Relaxed structures from a DFT study of PCl3 adsorbed on α-cristobalite SiO2(101) with 2.4 OSiMe3 and 2.4 OH per nm²

They can include metastable forms and reference structures, such as a clean host or a free molecule. Learned potentials proposed many of the starting structures, and made any amorphous part.

A slab (C12Cl3H48O64PSi36), relaxed in r2SCAN+rVV10 with the first 40 atoms held:
164
Lattice="12.8567 0 0 -2.0524 12.6918 0 0 0 33" pbc="T T F"
H 7.08 2.814 5
H 3.353 5.987 5
H -0.375 9.16 5
H 8.755 12.333 5
H 1.73 0.184 5.474
H 10.859 3.357 5.474
H 7.132 6.53 5.474
H 3.405 9.703 5.474
O 5.86 1.102 6.332
O 2.133 4.275 6.332
O 11.262 7.448 6.332
O 7.535 10.621 6.332
Si 6.589 2.542 6.355
Si 2.862 5.715 6.355
Si -0.866 8.888 6.355
Si 8.264 12.061 6.355
Si 2.254 0.294 6.843
O 9.267 0.518 6.773
Si 11.383 3.467 6.843
O 5.539 3.691 6.773
Si 7.656 6.64 6.843
O 1.812 6.864 6.773
Si 3.929 9.813 6.843
O 10.941 10.037 6.773
O 0 2.816 6.898
O 9.129 5.989 6.898
O 5.402 9.162 6.898
O 1.675 12.335 6.898
Si 5.232 0.017 7.345
O 2.383 1.84 7.29
Si 1.505 3.19 7.345
O 11.512 5.013 7.29
Si 10.634 6.363 7.345
O 7.785 8.186 7.29
Si 6.907 9.536 7.345
O 4.058 11.358 7.29
O 7.806 2.577 7.414
O 4.078 5.75 7.414
O 0.351 8.923 7.414
O 9.48 12.096 7.414
Si 9.105 1.724 7.831
Si 5.377 4.892 7.846
Si 1.647 8.067 7.841
O 10.411 2.672 7.866
O 6.681 5.846 7.866
O 2.956 9.015 7.866
Si 10.778 11.234 7.856
O -0.774 12.19 7.865
O 5.27 0.629 8.839
O 1.538 3.802 8.847
O 10.677 7.007 8.827
O 6.916 10.156 8.846
O 8.886 1.122 9.304
O 5.188 4.293 9.332
O 1.422 7.476 9.323
O 10.594 10.637 9.348
O 9.618 5.067 10.198
Si 4.837 0.184 10.328
O 0.514 1.877 10.292
Si 10.257 6.55 10.317
O 5.861 8.23 10.26
Si 6.497 9.714 10.344
O 2.119 11.403 10.256
Si 1.142 3.365 10.351
O 11.111 0.579 10.638
Si 9.614 1.163 10.739
O 7.388 3.774 10.734
O 3.627 6.912 10.658
Si 5.873 4.323 10.795
Si 2.133 7.51 10.77
O -0.109 10.087 10.808
Si -1.618 10.66 10.836
O 3.733 1.213 10.898
O 9.147 7.557 10.916
O 0.031 4.372 10.956
O 5.399 10.721 10.977
Si 8.892 4.069 11.248
O 6.12 0.241 11.303
Si 12.564 0.882 11.283
O 9.704 2.674 11.316
O 2.427 3.433 11.324
O 11.542 6.587 11.288
Si 5.091 7.22 11.265
O 7.777 9.757 11.32
Si 1.396 10.407 11.314
O 5.916 5.835 11.382
O 2.221 9.015 11.361
O -1.55 12.175 11.412
O 8.743 0.243 11.721
O 5.016 3.376 11.774
O 1.278 6.587 11.772
O 10.342 9.744 11.818
Si 3.65 2.513 11.855
Si -0.079 5.714 11.855
Si 8.993 8.854 11.879
Si 5.324 12.083 11.856
O 8.954 4.686 12.746
O 12.46 1.489 12.784
O 5.021 7.825 12.769
O 1.454 11.009 12.817
H 12.09 2.369 12.902
H 8.452 5.486 12.926
H 4.601 8.682 12.892
H 1.04 11.858 13.004
O 3.41 2.023 13.366
O -0.306 5.318 13.396
O 8.686 8.358 13.37
O 5.156 11.775 13.424
H 7.822 2.215 13.526
H -0.138 8.433 13.67
H 11.006 8.024 13.841
H 6.135 1.883 13.925
H 3.595 5.081 13.945
H 6.677 6.075 14.05
H 10.015 0.415 14.164
H 6.3 9.877 14.21
C 7.159 1.814 14.297
C -0.879 7.967 14.327
H 5.09 4.287 14.448
H 0.864 3.521 14.46
Si 7.629 0.059 14.72
C 4.04 4.441 14.711
Si 3.198 2.783 14.838
Si -0.362 6.242 14.784
Si 7.922 8.08 14.816
Cl -1.405 11.724 14.768
C 7.332 6.315 14.892
H 2.036 6.824 14.875
H 8.127 5.572 14.959
C 7.418 12.687 15.012
H 0.936 1.874 15.087
C 6.467 9.213 15.058
H 7.251 2.471 15.167
C 1.374 2.87 15.171
H -0.929 8.576 15.233
H 5.552 8.639 15.214
H 7.79 11.675 15.179
H 10.318 5.277 15.431
C 1.313 6.401 15.576
H 4.011 4.989 15.655
H 6.72 6.207 15.792
H 9.726 0.592 15.893
C 11.303 5.348 15.897
H 6.629 9.836 15.939
H 3.55 12.083 15.933
H 1.712 5.462 15.952
H 3.677 0.723 16.118
H 5.09 1.782 16.095
H 11.659 4.328 16.065
H 9.492 9.44 16.135
C 4.004 1.763 16.162
H 1.177 3.238 16.181
H 9.981 7.744 16.199
C 9.123 8.414 16.195
C 4.613 12.107 16.173
Cl 1.129 10.591 16.309
H 1.233 7.095 16.419
H 4.917 11.095 16.44
P -0.883 10.918 16.581
H 11.192 5.827 16.871
H 6.793 0.052 17.052
H 3.72 2.148 17.146
H 8.606 8.307 17.153
Cl -0.852 12.611 17.758

A slab (C12Cl3H48O64PSi36), relaxed in r2SCAN+rVV10 with the first 40 atoms held:
164
Lattice="12.8567 0 0 -2.0524 12.6918 0 0 0 33" pbc="T T F"
H 7.08 2.814 5
H 3.353 5.987 5
H -0.375 9.16 5
H 8.755 12.333 5
H 1.73 0.184 5.474
H 10.859 3.357 5.474
H 7.132 6.53 5.474
H 3.405 9.703 5.474
O 5.86 1.102 6.332
O 2.133 4.275 6.332
O 11.262 7.448 6.332
O 7.535 10.621 6.332
Si 6.589 2.542 6.355
Si 2.862 5.715 6.355
Si -0.866 8.888 6.355
Si 8.264 12.061 6.355
Si 2.254 0.294 6.843
O 9.267 0.518 6.773
Si 11.383 3.467 6.843
O 5.539 3.691 6.773
Si 7.656 6.64 6.843
O 1.812 6.864 6.773
Si 3.929 9.813 6.843
O 10.941 10.037 6.773
O 0 2.816 6.898
O 9.129 5.989 6.898
O 5.402 9.162 6.898
O 1.675 12.335 6.898
Si 5.232 0.017 7.345
O 2.383 1.84 7.29
Si 1.505 3.19 7.345
O 11.512 5.013 7.29
Si 10.634 6.363 7.345
O 7.785 8.186 7.29
Si 6.907 9.536 7.345
O 4.058 11.358 7.29
O 7.806 2.577 7.414
O 4.078 5.75 7.414
O 0.351 8.923 7.414
O 9.48 12.096 7.414
Si 9.103 1.723 7.832
Si 5.377 4.891 7.849
Si 1.648 8.068 7.841
O 10.411 2.67 7.866
O 6.681 5.845 7.866
O 2.957 9.015 7.866
Si 10.777 11.235 7.855
O -0.774 12.189 7.866
O 5.281 0.629 8.837
O 1.537 3.805 8.845
O 10.684 6.997 8.83
O 6.928 10.149 8.85
O 8.867 1.125 9.303
O 5.185 4.299 9.339
O 1.425 7.489 9.327
O 10.579 10.648 9.349
O 9.557 5.089 10.205
Si 4.819 0.204 10.322
O 0.465 1.895 10.272
Si 1.101 3.38 10.341
Si 10.222 6.561 10.312
O 5.827 8.252 10.265
Si 6.483 9.727 10.347
O 2.088 11.429 10.259
O 11.076 0.575 10.642
Si 9.585 1.176 10.742
O 3.6 6.936 10.713
O 3.718 1.26 10.846
O 7.349 3.769 10.787
Si 5.842 4.343 10.816
Si 2.106 7.535 10.788
O -0.135 10.108 10.811
Si -1.642 10.684 10.838
O -0.008 4.403 10.92
O 9.12 7.602 10.863
O 5.384 10.755 10.944
O 6.08 0.255 11.324
Si 12.528 0.901 11.276
O 9.689 2.691 11.306
O 2.367 3.44 11.342
Si 8.864 4.078 11.265
O 11.484 6.591 11.315
Si 5.076 7.246 11.289
Si 1.366 10.436 11.322
O 5.9 5.86 11.387
O 2.186 9.042 11.38
O 7.737 9.761 11.36
O -1.575 12.2 11.414
O 8.702 0.277 11.734
Si 3.607 2.529 11.841
O 4.952 3.426 11.798
O 1.228 6.616 11.771
O 10.314 9.773 11.822
Si -0.118 5.724 11.851
Si 8.978 8.861 11.874
Si 5.296 12.095 11.853
O 12.419 1.536 12.764
O 8.953 4.683 12.767
O 5.042 7.852 12.795
O 1.407 11.063 12.818
H 12.052 2.422 12.857
H 4.626 8.709 12.932
H 8.455 5.481 12.967
H 1.05 11.947 12.956
O 3.364 1.97 13.328
O -0.318 5.301 13.387
O 8.729 8.307 13.356
O 5.134 11.746 13.414
H 7.567 2.213 13.566
H -0.073 8.374 13.635
H 11.068 8.047 13.893
H 5.921 1.746 13.989
H 6.634 6.1 14.045
H 9.882 0.677 14.155
H 6.412 9.873 14.179
C 6.953 1.748 14.342
H 3.742 4.899 14.31
C -0.801 7.962 14.341
H 0.891 3.535 14.46
Si 7.565 0.029 14.723
H 5.151 3.959 14.8
Si -0.324 6.221 14.784
H 2.1 6.697 14.799
Si 7.983 8.051 14.817
H 0.779 1.847 14.933
Si 3.129 2.558 14.868
C 7.292 6.321 14.889
Cl -1.745 11.616 14.899
C 9.41 0.122 14.969
C 4.096 4.142 15.015
H 8.049 5.539 14.974
H 7.839 11.838 15.027
C 1.306 2.782 15.131
C 6.614 9.282 15.071
H 7.013 2.391 15.225
H -0.778 8.601 15.227
H 5.685 8.783 15.355
H 10.361 5.269 15.49
C 1.379 6.321 15.529
H 3.448 0.267 15.745
H 6.669 6.253 15.786
H 9.632 0.653 15.9
C 11.365 5.32 15.917
H 1.746 5.372 15.914
H 6.885 9.971 15.872
H 11.717 4.293 16.044
H 4.027 4.571 16.018
H 3.612 11.741 15.96
C 3.76 1.27 16.052
H 4.847 1.269 16.113
H 9.708 9.266 16.094
H 1.097 3.085 16.161
H 10.008 7.529 16.18
C 9.229 8.288 16.174
C 4.65 11.981 16.197
H 1.356 7.034 16.359
H 5.135 11.062 16.526
P -1.367 12.163 16.839
H 11.299 5.775 16.908
H 4.649 12.677 17.04
H 3.369 1.446 17.057
H 8.716 8.252 17.14
Cl -0.219 10.569 17.468
Cl 9.692 11.714 17.744

A slab (C12Cl3H48O64PSi36), relaxed in r2SCAN+rVV10 with the first 40 atoms held:
164
Lattice="12.8567 0 0 -2.0524 12.6918 0 0 0 33" pbc="T T F"
H 7.08 2.814 5
H 3.353 5.987 5
H -0.375 9.16 5
H 8.755 12.333 5
H 1.73 0.184 5.474
H 10.859 3.357 5.474
H 7.132 6.53 5.474
H 3.405 9.703 5.474
O 5.86 1.102 6.332
O 2.133 4.275 6.332
O 11.262 7.448 6.332
O 7.535 10.621 6.332
Si 6.589 2.542 6.355
Si 2.862 5.715 6.355
Si -0.866 8.888 6.355
Si 8.264 12.061 6.355
Si 2.254 0.294 6.843
O 9.267 0.518 6.773
Si 11.383 3.467 6.843
O 5.539 3.691 6.773
Si 7.656 6.64 6.843
O 1.812 6.864 6.773
Si 3.929 9.813 6.843
O 10.941 10.037 6.773
O 0 2.816 6.898
O 9.129 5.989 6.898
O 5.402 9.162 6.898
O 1.675 12.335 6.898
Si 5.232 0.017 7.345
O 2.383 1.84 7.29
Si 1.505 3.19 7.345
O 11.512 5.013 7.29
Si 10.634 6.363 7.345
O 7.785 8.186 7.29
Si 6.907 9.536 7.345
O 4.058 11.358 7.29
O 7.806 2.577 7.414
O 4.078 5.75 7.414
O 0.351 8.923 7.414
O 9.48 12.096 7.414
Si 9.104 1.722 7.834
Si 5.376 4.892 7.848
Si 1.648 8.069 7.84
O 10.41 2.671 7.866
O 6.681 5.845 7.866
O 2.957 9.016 7.866
Si 10.777 11.234 7.852
O -0.775 12.19 7.867
O 5.279 0.641 8.832
O 1.527 3.796 8.85
O 10.685 7.003 8.826
O 6.932 10.149 8.85
O 8.889 1.11 9.305
O 5.176 4.308 9.339
O 1.424 7.495 9.326
O 10.58 10.632 9.339
O 9.551 5.11 10.211
O 2.047 11.463 10.243
Si 4.795 0.23 10.312
O 0.427 1.941 10.323
Si 10.214 6.583 10.31
O 5.809 8.269 10.27
Si 6.471 9.741 10.345
Si 1.083 3.418 10.36
O 11.065 0.56 10.717
O 3.59 6.939 10.718
Si 9.58 1.186 10.758
O 3.702 1.294 10.833
O 7.342 3.784 10.775
Si 5.837 4.357 10.813
Si 2.104 7.562 10.786
O 9.102 7.63 10.835
O -0.138 10.083 10.818
Si -1.64 10.676 10.826
O 0.004 4.484 10.908
O 5.373 10.782 10.92
O 6.049 0.266 11.326
Si 12.535 0.901 11.303
O 9.672 2.705 11.292
Si 8.855 4.093 11.263
O 11.461 6.637 11.327
Si 5.065 7.256 11.291
Si 1.36 10.452 11.31
O 2.357 3.472 11.352
O 5.898 5.875 11.385
O 2.215 9.078 11.353
O 7.715 9.776 11.374
O -1.552 12.198 11.374
O 8.671 0.306 11.748
Si 3.596 2.556 11.839
O 4.947 3.445 11.8
O 1.208 6.689 11.789
O 10.299 9.792 11.819
Si 5.272 12.11 11.841
Si -0.13 5.782 11.863
Si 8.967 8.874 11.862
O 12.478 1.607 12.759
O 8.919 4.694 12.767
O 5.025 7.864 12.798
O 1.399 11.08 12.807
H 8.427 5.5 12.948
H 4.561 8.696 12.933
H 1.13 11.996 12.931
O 3.369 1.985 13.326
O 8.729 8.306 13.343
O -0.322 5.398 13.407
O 5.103 11.745 13.4
H 12.199 1.09 13.518
H 7.509 2.217 13.552
H -0.085 8.494 13.654
H 5.878 1.739 14.021
H 6.593 6.12 14.023
H 11.072 8.132 13.961
H 6.343 9.819 14.131
H 9.795 0.973 14.347
C 6.92 1.746 14.344
H 0.9 3.572 14.346
H 3.831 4.934 14.266
C -0.782 8.062 14.379
H 7.848 11.91 14.552
Si 7.541 0.027 14.702
H 2.157 6.832 14.65
H 5.217 3.962 14.753
Si -0.255 6.324 14.789
Si 7.969 8.055 14.794
C 9.404 0.121 14.911
Si 3.147 2.62 14.852
C 7.249 6.339 14.869
Cl -1.801 11.764 14.931
C 4.169 4.173 14.973
H 8.001 5.553 14.959
H 0.807 1.976 15.083
C 1.339 2.927 15.107
C 6.646 9.331 15.056
H 7.002 2.383 15.229
H -0.741 8.691 15.272
C 1.489 6.458 15.431
H 5.754 8.878 15.496
H 10.491 5.333 15.61
H 7.002 10.102 15.741
H 3.265 0.359 15.841
H 1.892 5.519 15.801
H 6.622 6.281 15.764
H 9.668 0.265 15.963
H 4.116 4.61 15.974
C 11.508 5.425 15.998
H 9.77 9.188 16.015
H 3.607 11.752 15.964
H 4.776 1.229 16.127
C 3.694 1.336 16.082
H 1.167 3.371 16.091
H 11.891 4.412 16.138
H 9.948 7.45 16.204
C 9.22 8.255 16.157
C 4.65 11.98 16.189
H 1.51 7.181 16.252
H 5.13 11.057 16.511
P 10.31 11.634 16.857
H 11.467 5.909 16.977
H 4.666 12.678 17.031
H 3.342 1.606 17.082
H 8.707 8.312 17.121
Cl 12.569 0.876 17.518
Cl -0.943 10.745 17.786

A slab (C12Cl3H48O64PSi36), relaxed in r2SCAN+rVV10 with the first 40 atoms held:
164
Lattice="12.8567 0 0 -2.0524 12.6918 0 0 0 33" pbc="T T F"
H 7.08 2.814 5
H 3.353 5.987 5
H -0.375 9.16 5
H 8.755 12.333 5
H 1.73 0.184 5.474
H 10.859 3.357 5.474
H 7.132 6.53 5.474
H 3.405 9.703 5.474
O 5.86 1.102 6.332
O 2.133 4.275 6.332
O 11.262 7.448 6.332
O 7.535 10.621 6.332
Si 6.589 2.542 6.355
Si 2.862 5.715 6.355
Si -0.866 8.888 6.355
Si 8.264 12.061 6.355
Si 2.254 0.294 6.843
O 9.267 0.518 6.773
Si 11.383 3.467 6.843
O 5.539 3.691 6.773
Si 7.656 6.64 6.843
O 1.812 6.864 6.773
Si 3.929 9.813 6.843
O 10.941 10.037 6.773
O 0 2.816 6.898
O 9.129 5.989 6.898
O 5.402 9.162 6.898
O 1.675 12.335 6.898
Si 5.232 0.017 7.345
O 2.383 1.84 7.29
Si 1.505 3.19 7.345
O 11.512 5.013 7.29
Si 10.634 6.363 7.345
O 7.785 8.186 7.29
Si 6.907 9.536 7.345
O 4.058 11.358 7.29
O 7.806 2.577 7.414
O 4.078 5.75 7.414
O 0.351 8.923 7.414
O 9.48 12.096 7.414
Si 9.104 1.72 7.842
Si 5.377 4.892 7.846
Si 1.648 8.071 7.833
O 10.41 2.671 7.867
O 6.682 5.843 7.866
O 2.958 9.015 7.865
Si 10.777 11.235 7.853
O -0.774 12.19 7.865
O 5.286 0.635 8.837
O 10.677 6.986 8.834
O 6.976 10.155 8.837
O 1.489 3.795 8.86
O 8.891 1.123 9.323
O 5.173 4.297 9.331
O 1.411 7.491 9.314
O 10.584 10.636 9.341
O 5.891 8.214 10.21
O 2.079 11.414 10.201
Si 4.819 0.183 10.314
O 0.437 1.909 10.331
O 9.619 5.064 10.264
Si 10.252 6.553 10.328
Si 6.513 9.701 10.314
Si 1.097 3.383 10.379
O 3.633 6.945 10.613
O 11.067 0.564 10.729
O 7.367 3.782 10.724
Si 2.142 7.539 10.747
Si 9.567 1.149 10.787
Si 5.854 4.334 10.796
O -0.125 10.079 10.8
Si -1.628 10.67 10.827
O 5.381 10.721 10.846
O 3.722 1.224 10.871
O 9.137 7.578 10.888
O 0.02 4.393 11.052
Si 5.095 7.24 11.232
O 6.072 0.197 11.329
Si 12.538 0.878 11.328
O 2.406 3.43 11.324
Si 8.856 4.065 11.286
O 11.533 6.617 11.303
O 2.219 9.043 11.347
Si 1.381 10.427 11.284
O 9.646 2.658 11.374
O 5.893 5.845 11.385
O 7.743 9.748 11.354
O -1.54 12.186 11.387
O 1.296 6.609 11.741
O 8.674 0.226 11.757
Si 3.636 2.516 11.839
O 4.995 3.388 11.776
O 10.319 9.771 11.812
Si 5.284 12.009 11.822
Si -0.078 5.775 11.896
Si 8.987 8.856 11.875
O 5.004 7.883 12.716
O 12.489 1.438 12.848
O 8.862 4.661 12.794
H 4.651 8.773 12.82
O 1.442 11.079 12.77
H 8.505 5.542 12.943
H 1.062 11.955 12.896
H 12.035 2.268 13.025
H 0.013 8.635 13.192
O 3.408 2 13.345
O 5.097 11.494 13.331
O 8.722 8.316 13.357
O -0.272 5.557 13.483
H 7.601 1.847 13.846
H 11.28 8.349 13.88
H 5.87 1.526 13.98
H 2.494 6.959 14.096
C -0.51 8.34 14.103
H 4.148 4.913 14.236
H 1.11 3.87 14.304
C 6.831 1.396 14.48
H 6.26 9.57 14.579
Si 0.086 6.678 14.682
H 7.623 12.571 14.705
H 5.423 3.822 14.775
H -0.311 9.113 14.849
Si 5.178 12.296 14.793
Si 3.234 2.685 14.854
H 0.845 2.253 14.953
C 4.396 4.139 14.966
H 7.555 5.826 15.021
C 1.917 6.771 15.004
H 5.839 7.912 14.982
Si 8.288 8.188 14.952
C 1.452 3.156 15.053
H 9.316 5.906 15.054
Cl 10.465 2.94 15.213
C 6.528 8.725 15.213
H 6.816 1.963 15.415
C 8.407 6.387 15.416
H 2.299 5.863 15.469
H 9.586 10.224 15.511
H 2.962 11.433 15.451
C 6.911 12.223 15.459
H 2.11 7.6 15.693
H 7.22 11.232 15.788
C 3.962 11.416 15.89
H 3.027 0.487 15.953
H 1.278 3.587 16.042
H 4.363 4.599 15.958
C 9.45 9.239 15.965
H 4.259 10.37 15.997
C 3.617 1.39 16.131
H 10.434 8.78 16.067
H 4.668 1.108 16.155
H 11.035 6.023 16.168
H 9.046 0.203 16.316
C -0.744 6.151 16.261
H 6.378 9.019 16.255
H 8.382 6.274 16.504
H -0.321 5.213 16.625
Cl 12.076 0.606 16.7
H 3.906 11.853 16.89
P 11.436 2.539 16.982
H -0.562 6.909 17.029
H 9.045 9.389 16.969
H 3.346 1.764 17.122
Cl 9.812 2.229 18.223

A slab (C12H48O64Si36), relaxed in r2SCAN+rVV10 with the first 40 atoms held:
160
Lattice="12.8567 0 0 -2.0524 12.6918 0 0 0 29" pbc="T T F"
H 7.08 2.814 5
H 3.353 5.987 5
H -0.375 9.16 5
H 8.755 12.333 5
H 1.73 0.184 5.474
H 10.859 3.357 5.474
H 7.132 6.53 5.474
H 3.405 9.703 5.474
O 5.86 1.102 6.332
O 2.133 4.275 6.332
O 11.262 7.448 6.332
O 7.535 10.621 6.332
Si 6.589 2.542 6.355
Si 2.862 5.715 6.355
Si -0.866 8.888 6.355
Si 8.264 12.061 6.355
Si 2.254 0.294 6.843
O 9.267 0.518 6.773
Si 11.383 3.467 6.843
O 5.539 3.691 6.773
Si 7.656 6.64 6.843
O 1.812 6.864 6.773
Si 3.929 9.813 6.843
O 10.941 10.037 6.773
O 0 2.816 6.898
O 9.129 5.989 6.898
O 5.402 9.162 6.898
O 1.675 12.335 6.898
Si 5.232 0.017 7.345
O 2.383 1.84 7.29
Si 1.505 3.19 7.345
O 11.512 5.013 7.29
Si 10.634 6.363 7.345
O 7.785 8.186 7.29
Si 6.907 9.536 7.345
O 4.058 11.358 7.29
O 7.806 2.577 7.414
O 4.078 5.75 7.414
O 0.351 8.923 7.414
O 9.48 12.096 7.414
Si 9.104 1.722 7.835
Si 5.377 4.891 7.847
Si 1.649 8.069 7.839
O 10.411 2.671 7.866
O 6.681 5.845 7.866
O 2.957 9.015 7.865
Si 10.778 11.235 7.854
O -0.774 12.19 7.865
O 5.281 0.634 8.836
O 10.676 7.001 8.828
O 6.937 10.15 8.846
O 1.52 3.801 8.851
O 8.881 1.123 9.31
O 5.18 4.294 9.333
O 1.431 7.485 9.324
O 10.587 10.639 9.344
O 9.615 5.064 10.217
O 2.124 11.403 10.235
Si 4.842 0.183 10.321
O 0.492 1.884 10.301
Si 10.253 6.548 10.317
O 5.883 8.221 10.259
Si 6.513 9.707 10.341
Si 1.126 3.369 10.359
O 11.097 0.577 10.651
O 7.377 3.767 10.727
O 3.636 6.937 10.668
Si 9.599 1.16 10.751
Si 5.865 4.321 10.798
Si 2.139 7.524 10.771
O -0.108 10.097 10.785
Si -1.618 10.667 10.827
O 3.735 1.211 10.886
O 9.141 7.56 10.902
O 5.402 10.716 10.944
O 0.025 4.373 10.992
O 6.115 0.228 11.31
Si 12.551 0.88 11.293
O 9.685 2.669 11.334
O 2.421 3.428 11.322
Si 8.876 4.065 11.258
O 11.539 6.596 11.285
Si 5.106 7.224 11.272
O 7.777 9.754 11.339
Si 1.391 10.422 11.301
O 5.913 5.83 11.389
O 2.209 9.027 11.374
O -1.553 12.178 11.407
O 8.729 0.237 11.736
Si 3.643 2.508 11.847
O 5.005 3.377 11.78
O 1.285 6.59 11.759
O 10.35 9.743 11.808
Si 5.32 12.059 11.849
Si -0.081 5.734 11.866
Si 9.004 8.85 11.876
O 12.449 1.484 12.795
O 8.912 4.676 12.758
O 5.05 7.832 12.776
O 1.43 11.061 12.792
H 12.071 2.362 12.908
H 8.464 5.511 12.92
H 4.669 8.707 12.901
H 1.08 11.948 12.919
O 3.397 1.995 13.351
O -0.303 5.41 13.425
O 8.733 8.335 13.367
H 0.02 8.495 13.432
O 5.144 11.689 13.402
H 7.67 2.132 13.633
H 11.187 8.213 13.847
H 5.983 1.73 13.954
H 3.881 4.964 14.16
C -0.65 8.145 14.222
H 9.897 0.336 14.283
H 6.402 9.872 14.336
C 6.993 1.684 14.365
H 0.938 3.626 14.4
H 6.873 6.045 14.407
H 2.269 6.82 14.526
H 5.255 3.992 14.683
Si -0.163 6.429 14.745
Si 5.454 12.626 14.753
Si 3.191 2.675 14.859
C 4.213 4.233 14.902
Si 8.098 8.133 14.884
H 0.849 1.988 15.048
C 1.374 2.942 15.129
H 8.475 5.637 15.059
C 7.646 6.342 15.123
H -0.55 8.848 15.053
C 6.552 9.137 15.126
C 7.279 12.639 15.133
H 5.672 8.492 15.15
H 7.028 2.312 15.259
C 1.599 6.52 15.335
H 7.678 11.655 15.381
H 1.962 5.58 15.746
H 10.562 5.647 15.733
H 3.407 11.775 15.823
H 4.178 4.719 15.88
H 9.672 9.723 15.931
H 3.334 0.477 15.982
H 9.525 0.608 15.983
H 4.865 1.345 16.129
C 3.784 1.462 16.135
H 1.19 3.346 16.129
C 11.604 5.683 16.055
H 7.202 6.232 16.117
H 1.671 7.279 16.119
H 10.26 8.073 16.134
C 9.366 8.692 16.128
H 6.608 9.672 16.075
C 4.451 11.871 16.125
H 11.921 4.657 16.256
H 4.816 10.874 16.369
H 11.652 6.24 16.993
H 4.486 12.476 17.034
H 3.49 1.804 17.131
H 8.928 8.661 17.129
